Relaxed structures from a DFT study of interstitial H near the interface of Si3N4 on Si(001)

They can include metastable forms and reference structures, such as a clean host or a free molecule. Learned potentials proposed many of the starting structures, and made any amorphous part.

A periodic cell (H37N144Si326, charge +1), relaxed in HSE06:
507
Lattice="11.5491 11.5491 0 -11.5491 11.5491 0 0.5542 0.4135 28.1478" pbc="T T T"
Si -4.994 8.943 0.025
Si 6.557 8.944 0.028
N -4.675 15.074 0.035
N 6.865 15.084 0.039
N -0.141 5.001 0.133
N -5.015 10.634 0.103
N 6.551 10.63 0.121
N -0.137 16.558 0.108
H 0.096 17.53 0.261
H 0.669 2.376 0.419
H 0.159 5.932 0.39
N -7.492 15.476 0.478
N 4.043 15.498 0.469
N -7.391 11.771 0.572
N 4.155 11.771 0.573
Si -1.839 12.003 0.805
Si 9.696 11.988 0.807
Si -1.652 4.552 0.997
Si -1.835 8.48 0.962
Si -1.622 16.099 0.981
Si -1.837 20.013 0.962
Si 2.488 15.018 1.145
Si -8.994 11.527 1.234
Si 2.547 11.531 1.238
Si -5.874 15.343 1.233
Si 5.641 15.355 1.218
Si 2.557 3.581 1.28
Si 2.823 19.281 1.347
Si 2.837 7.76 1.353
Si -5.901 11.405 1.412
Si 5.642 11.41 1.409
Si -6.333 7.834 1.554
Si 5.225 7.838 1.561
Si -1.605 2.362 2.236
Si -1.582 13.915 2.221
Si 2.146 5.741 2.412
Si -1.783 6.398 2.378
Si 2.129 17.216 2.35
Si -1.771 17.935 2.374
Si -5.66 5.81 2.515
Si -1.916 10.207 2.489
Si 9.633 10.196 2.485
Si -5.649 17.361 2.516
Si -9.382 9.65 2.586
Si 2.167 9.661 2.595
Si -5.547 13.454 2.586
Si 5.985 13.465 2.575
Si -9.276 13.363 2.721
Si 2.27 13.364 2.708
Si -5.825 9.676 2.934
Si 5.721 9.684 2.938
Si 0.169 6.063 3.723
Si -3.506 13.708 3.735
Si 8.017 13.708 3.74
Si 0.188 17.607 3.704
Si 0.195 2.156 3.8
Si -3.675 6.055 3.781
Si 0.099 9.89 3.775
Si 0.203 13.702 3.791
Si -3.662 17.602 3.779
Si 0.101 21.436 3.771
Si 4.002 5.785 3.921
Si 3.969 17.324 3.89
Si -3.72 9.852 3.961
Si 7.827 9.852 3.96
Si -7.39 13.48 4.071
Si 4.146 13.483 4.062
Si -7.702 9.741 4.225
Si 3.848 9.746 4.231
Si -3.621 4.083 5.125
Si 0.181 4.114 5.125
Si -3.617 15.628 5.123
Si 0.183 15.662 5.115
Si 0.17 19.478 5.145
Si 0.166 0.225 5.201
Si -3.695 7.891 5.25
Si 0.166 7.938 5.155
Si 7.858 7.889 5.247
Si -3.652 11.819 5.237
Si 0.166 11.78 5.201
Si 7.894 11.818 5.238
Si 3.959 7.718 5.337
Si -7.499 15.477 5.317
Si 4.047 15.481 5.305
Si 3.951 19.252 5.319
Si -7.541 11.67 5.505
Si 4.008 11.679 5.505
Si -1.725 4.061 6.526
Si -1.719 15.609 6.522
Si 2.064 4.036 6.573
Si -5.62 7.842 6.603
Si 5.94 7.845 6.612
Si -1.741 7.864 6.564
Si 2.023 7.851 6.621
Si -1.737 11.731 6.609
Si 9.81 11.732 6.608
Si -5.523 15.582 6.57
Si 2.064 15.584 6.567
Si 6.018 15.584 6.566
Si -1.736 19.411 6.558
Si 2.024 19.4 6.615
Si -5.533 11.738 6.693
Si 6.013 11.739 6.695
Si -9.535 11.755 6.695
Si 2.013 11.756 6.694
Si -1.738 2.153 7.925
Si -1.738 5.952 7.944
Si -1.737 13.702 7.923
Si -1.736 17.5 7.941
Si 2.039 2.156 7.994
Si -5.582 5.935 7.963
Si 2.055 5.937 7.968
Si 5.97 5.935 7.966
Si -9.481 9.77 7.979
Si -5.578 9.758 7.98
Si -1.743 9.772 7.961
Si 2.068 9.773 7.981
Si 5.974 9.761 7.985
Si 9.808 9.77 7.957
Si -5.571 13.698 7.989
Si 2.039 13.708 7.991
Si 5.977 13.701 7.987
Si 2.055 17.486 7.962
Si 0.162 5.935 9.343
Si -3.664 5.951 9.317
Si 4.01 5.96 9.291
Si -3.665 9.742 9.345
Si 7.887 9.743 9.347
Si -7.53 9.776 9.309
Si 4.019 9.777 9.311
Si -7.541 13.707 9.3
Si -3.639 13.702 9.323
Si 4.007 13.707 9.299
Si 7.908 13.703 9.323
Si -3.66 17.5 9.317
Si 0.163 17.484 9.34
Si 4.008 17.509 9.289
Si 0.136 2.153 9.355
Si 0.168 9.748 9.358
Si 0.137 13.702 9.353
Si 0.168 21.296 9.356
Si -7.533 11.736 10.598
Si -3.659 11.735 10.607
Si 0.167 11.727 10.63
Si 4.016 11.737 10.599
Si 7.891 11.736 10.608
Si 11.715 11.726 10.63
Si -3.67 4.069 10.72
Si 0.165 4.063 10.746
Si 3.998 4.073 10.685
Si -3.679 7.821 10.744
Si 4.015 7.849 10.704
Si 7.872 7.821 10.744
Si -3.669 15.618 10.72
Si 0.166 15.612 10.745
Si 3.998 15.623 10.684
Si 4.014 19.397 10.702
Si 0.177 7.82 10.752
Si 0.177 19.368 10.75
Si -5.6 11.773 11.924
Si 5.948 11.773 11.925
Si -1.751 11.673 11.969
Si 9.798 11.674 11.97
Si -9.446 11.755 11.958
Si 2.103 11.755 11.959
Si -5.635 15.636 12.046
Si 5.913 15.636 12.046
Si -1.753 4.074 12.093
Si 2.11 4.081 12.098
Si -5.632 7.83 12.103
Si -1.754 7.786 12.111
Si 2.118 7.831 12.124
Si 5.918 7.83 12.103
Si -1.752 15.623 12.093
Si 2.109 15.63 12.097
Si -1.753 19.334 12.11
Si 2.118 19.38 12.123
Si -5.571 9.871 13.278
Si 2.074 9.857 13.332
Si 5.977 9.871 13.279
Si -1.742 13.61 13.267
Si 9.807 13.611 13.267
Si -5.666 13.676 13.314
Si 5.882 13.676 13.314
Si 2.074 21.406 13.33
Si 2.146 2.104 13.353
Si -1.753 9.76 13.357
Si 9.794 9.76 13.356
Si 2.145 13.653 13.353
Si -1.749 5.919 13.595
Si 2.138 5.931 13.603
Si 5.881 5.914 13.563
Si -1.748 17.468 13.595
Si 2.138 17.48 13.602
Si 5.881 17.463 13.563
Si -3.694 13.571 14.528
Si 7.854 13.572 14.527
Si 0.179 2.025 14.592
Si -7.503 10.02 14.569
Si 4.046 10.02 14.571
Si 0.179 13.572 14.592
Si -3.686 9.74 14.679
Si 7.862 9.74 14.68
Si 0.158 9.778 14.714
Si 0.158 21.327 14.712
Si -7.524 13.74 14.789
Si 4.025 13.741 14.79
Si -3.738 5.846 14.922
Si -3.737 17.395 14.922
Si 0.211 5.924 14.986
Si 0.211 17.472 14.985
Si 4.024 5.923 15.113
Si 4.024 17.472 15.112
Si -3.699 11.723 15.922
Si 7.848 11.724 15.922
Si -7.434 8.218 15.969
Si 4.114 8.218 15.973
Si 0.095 11.725 16.018
Si 11.643 11.726 16.015
Si 0.171 3.79 16.096
Si -3.777 7.869 16.148
Si 7.771 7.868 16.148
Si -7.536 11.827 16.123
Si 4.013 11.827 16.125
Si -3.684 15.289 16.078
Si 0.171 15.338 16.096
Si 7.865 15.288 16.079
Si 0.287 7.978 16.245
Si 0.287 19.527 16.242
Si -7.553 15.354 16.569
Si 3.996 15.354 16.57
H -1.93 9.807 17.127
H 9.617 9.807 17.123
Si -1.75 3.149 17.279
Si -1.806 8.316 17.305
Si -1.862 12.229 17.278
Si 9.687 12.229 17.276
Si -1.751 14.698 17.279
Si -1.807 19.866 17.302
Si 2.352 8.68 17.396
Si -5.52 11.701 17.383
Si 6.028 11.703 17.385
Si -9.557 11.786 17.392
Si 1.992 11.786 17.396
Si 2.352 20.227 17.39
Si -5.646 8.53 17.459
Si 5.902 8.53 17.461
Si -5.38 14.764 17.643
Si 6.169 14.763 17.645
Si 1.814 3.307 17.728
Si 1.813 14.856 17.728
N -5.466 10.132 18.167
N 6.083 10.133 18.168
N -9.439 10.244 18.248
N 2.113 10.246 18.255
N 1.63 1.64 18.471
N 2.77 7.435 18.55
N -5.269 13.101 18.452
N 6.279 13.1 18.455
N 1.631 13.189 18.474
N 2.771 18.981 18.541
N -5.9 7.377 18.734
N 5.648 7.381 18.741
H -5.172 6.673 18.802
H 6.378 6.679 18.812
N -1.737 3.988 18.87
N 1.342 4.52 18.94
H 0.039 7.194 18.889
H -4.726 10.094 18.876
H 6.823 10.095 18.877
N -1.739 15.539 18.869
N -4.896 15.88 18.942
N 6.655 15.88 18.942
N 1.342 16.07 18.937
H 0.038 18.739 18.88
N 4.022 5.099 19.436
Si 4.176 6.833 19.409
N -0.405 9.883 19.433
Si -1.606 11.149 19.392
Si 9.94 11.148 19.388
N 4.022 16.645 19.431
Si 4.176 18.379 19.403
N -0.409 21.431 19.43
Si 1.358 7.336 19.539
Si 1.358 18.879 19.529
Si -1.713 8.711 19.614
Si -1.718 20.26 19.61
Si -3.317 4.063 19.666
Si -3.317 15.612 19.666
Si -0.212 4.239 19.753
Si 1.255 10.149 19.788
Si -0.213 15.79 19.753
Si 1.252 21.693 19.779
Si 0.793 1.362 20.035
Si 0.794 12.914 20.04
N -2.779 10.072 20.121
N 8.766 10.072 20.117
N -0.863 12.413 20.214
N 10.684 12.411 20.212
Si -5.127 13.243 20.208
Si 6.419 13.243 20.213
Si -6.173 15.85 20.186
Si 5.376 15.851 20.186
Si 2.474 4.896 20.258
Si 2.475 16.442 20.257
H -1.483 13.192 20.404
H 10.065 13.192 20.397
N 1.637 20.277 20.542
N 1.638 8.732 20.553
N -3.721 14.173 20.612
N 7.83 14.171 20.612
N 0.515 2.918 20.654
N -6.439 14.254 20.698
N 5.111 14.257 20.703
N 0.513 14.471 20.653
N 1.745 6.332 20.817
N -9.945 11.531 20.793
N 1.606 11.535 20.801
N 1.744 17.878 20.809
H -7.54 10.228 20.879
H 4.005 10.239 20.885
N -2.234 7.761 20.99
H -5.398 8.672 21.034
H 6.142 8.682 21.027
N -2.242 19.31 20.985
N -3.147 5.047 21.081
N -3.151 16.598 21.08
N 4.155 7.166 21.187
N 4.156 18.716 21.178
N -0.593 5.057 21.265
N -0.595 16.609 21.263
Si 2.579 7.72 21.531
N -5.548 12.115 21.498
N 5.999 12.119 21.506
Si 2.579 19.265 21.521
H -5.025 5.792 21.596
Si -3.179 9.217 21.596
Si 8.361 9.217 21.591
H -5.023 17.331 21.604
Si -1.945 6.147 21.681
N -4.906 9.229 21.729
N 6.636 9.233 21.726
N -5.765 16.648 21.665
N 5.787 16.653 21.66
Si -1.948 17.697 21.678
N 3.093 4.375 21.809
N 3.097 15.924 21.807
N -7.545 10.398 21.884
N 4 10.402 21.892
Si -0.296 3.481 22.034
Si -0.293 15.033 22.037
Si -3.238 15.139 21.987
Si 8.311 15.137 21.986
Si -6.657 13.338 22.145
Si 4.286 5.697 22.204
Si -8.888 11.469 22.212
Si 2.662 11.478 22.225
Si 4.892 13.346 22.156
Si 4.288 17.249 22.203
Si -5.833 10.577 22.282
Si 5.713 10.581 22.288
N -1.758 2.765 22.373
N -8.372 13.119 22.354
N 3.179 13.126 22.361
N -1.758 14.32 22.372
H 0.059 8.711 22.465
H 0.049 20.273 22.456
Si 2.511 3.1 22.818
H -0.519 11.575 22.806
H 11.006 11.565 22.79
Si 2.51 14.658 22.829
N -0.239 19.502 23.045
N -0.23 7.944 23.058
N 2.419 8.072 23.121
N 2.414 19.62 23.109
N 0.829 3.057 23.214
N -2.565 9.538 23.228
N 8.97 9.535 23.226
N 0.828 14.596 23.213
N -2.261 6.414 23.416
N -2.268 17.966 23.412
N -3.543 15.355 23.7
N 8.009 15.351 23.699
Si -1.724 8.08 23.825
N -9.456 10.833 23.786
N 2.098 10.843 23.8
N -0.652 11.531 23.814
N 10.881 11.521 23.799
N -6.1 13.569 23.807
N 5.444 13.577 23.817
Si -1.73 19.629 23.817
N 4.221 5.928 23.919
Si 1.118 7.426 23.948
N -3.314 12.49 23.859
N 8.225 12.488 23.863
Si -2.43 13.961 23.896
Si 9.112 13.953 23.892
N 4.224 17.491 23.911
Si 1.109 18.971 23.93
N -5.483 10.818 23.996
N 6.063 10.818 24.001
N 1.379 5.785 24.138
N 1.368 17.333 24.103
H 4.434 7.935 24.237
Si -2.31 11.077 24.177
Si 9.22 11.069 24.175
H 4.43 19.471 24.248
Si 2.669 9.256 24.31
Si 2.668 20.795 24.301
N 3.091 3.5 24.366
Si -4.947 12.422 24.435
Si 6.589 12.426 24.444
N 3.084 15.071 24.373
Si -3.155 5.319 24.471
H 0.603 5.264 24.522
H 0.611 16.819 24.541
Si -3.151 16.871 24.474
Si 2.846 5.166 24.744
N -7.25 8.828 24.688
N 4.3 8.828 24.697
Si 2.837 16.744 24.745
Si 0.788 23.066 24.742
Si 0.44 2.741 24.827
Si 0.805 11.546 24.771
Si 0.448 14.298 24.836
N -4.503 6.285 24.89
N -4.505 17.838 24.895
Si 5.499 5.631 25.015
Si -7.062 14.333 25.05
Si 5.494 17.182 25.015
N -1.26 2.505 25.061
N -1.26 14.071 25.064
Si 4.467 14.336 25.067
N 1.41 8.441 25.329
Si -5.987 9.77 25.276
Si 5.562 9.771 25.285
N 1.403 19.989 25.313
N 1.303 1.467 25.497
N -1.448 8.4 25.55
N 1.3 13.037 25.533
N -1.452 19.946 25.543
N -6.299 15.673 25.784
N 5.233 15.684 25.789
N 0.393 4.062 25.922
N -2.74 10.834 25.852
N 8.805 10.827 25.853
N 0.404 15.633 25.907
N -2.434 4.873 26.01
N -2.429 16.438 26.009
N 0.344 10.722 26.145
N 0.34 22.265 26.134
N 6.579 12.549 26.188
N -4.962 12.56 26.18
Si -1.237 15.275 26.247
Si 0.108 20.586 26.243
Si -1.257 3.7 26.251
N -4.567 8.836 26.279
N 6.981 8.829 26.285
Si 0.113 9.047 26.256
Si -2.727 9.223 26.349
Si 8.819 9.216 26.35
N -7.6 13.288 26.324
N 3.93 13.271 26.313
Si -4.779 7.069 26.438
Si 6.768 7.064 26.447
N 2.836 5.236 26.511
N -6.799 10.585 26.507
N 4.761 10.571 26.528
N 2.819 16.883 26.488
N 5.189 6.498 26.568
N 5.196 18.062 26.562
Si -9.21 13.166 26.859
Si 2.313 13.265 26.94
H -7.493 10.034 26.991
H 4.03 10.039 26.977
Si -3.542 11.932 27.028
Si 7.999 11.927 27.03
Si -6.478 12.171 27.008
Si 5.041 12.176 27.001
Si 4.476 5.03 27.074
Si 4.444 16.607 27.069
Si 1.394 4.605 27.152
Si 1.426 16.117 27.162
H -1.304 3.229 27.637
H -1.303 14.795 27.629
Si -2.971 5.083 27.673
N -3.754 6.585 27.685
Si -2.958 16.631 27.677
N -3.768 18.124 27.699
Si 0.447 11.082 27.822
Si 0.429 22.61 27.815
N -2.522 12.865 27.914
N 9.035 12.863 27.9
N 2.073 14.729 27.941
N 1.997 3.144 27.992
N 0.049 9.259 28.022
N -9.52 11.886 27.989
N 2.034 11.887 28
N 0.042 20.802 28.012
H -3.161 7.317 28.062
H 2.99 8.311 28.072
N -2.711 9.002 28.059
N 8.839 8.99 28.058
H -3.778 14.522 28.129
H 7.749 14.529 28.124
H -3.175 18.858 28.075
H 2.997 19.884 28.065
